Relaxed surfaces of TaSe2 (P-6m2)

Miller indices refer to the conventional cell with roughly a = 3.5 Å, c = 26.9 Å. A slab's termination, or an adsorbate's site, needn't be the most stable one. Unless it was free, the lattice is the bulk crystal's, which may come from another functional.

A (0001) slab (8 Se and 4 Ta atoms, net moment 3 μB), relaxed in r2SCAN+rVV10 with the first 6 atoms held:
12
Lattice="3.4552 0 0 -1.7276 2.9923 0 0 0 37.6494" pbc="T T F"
Se 1.728 0.997 13.896
Ta 0 0 15.557
Se 1.728 0.997 17.226
Se 0 0 20.382
Ta 0 1.995 22.048
Se 0 0 23.714
Se 0 1.995 7.436
Ta 0 0 9.106
Se 0 1.995 10.765
Se 1.728 0.997 26.888
Ta 0 0 28.552
Se 1.728 0.997 30.219
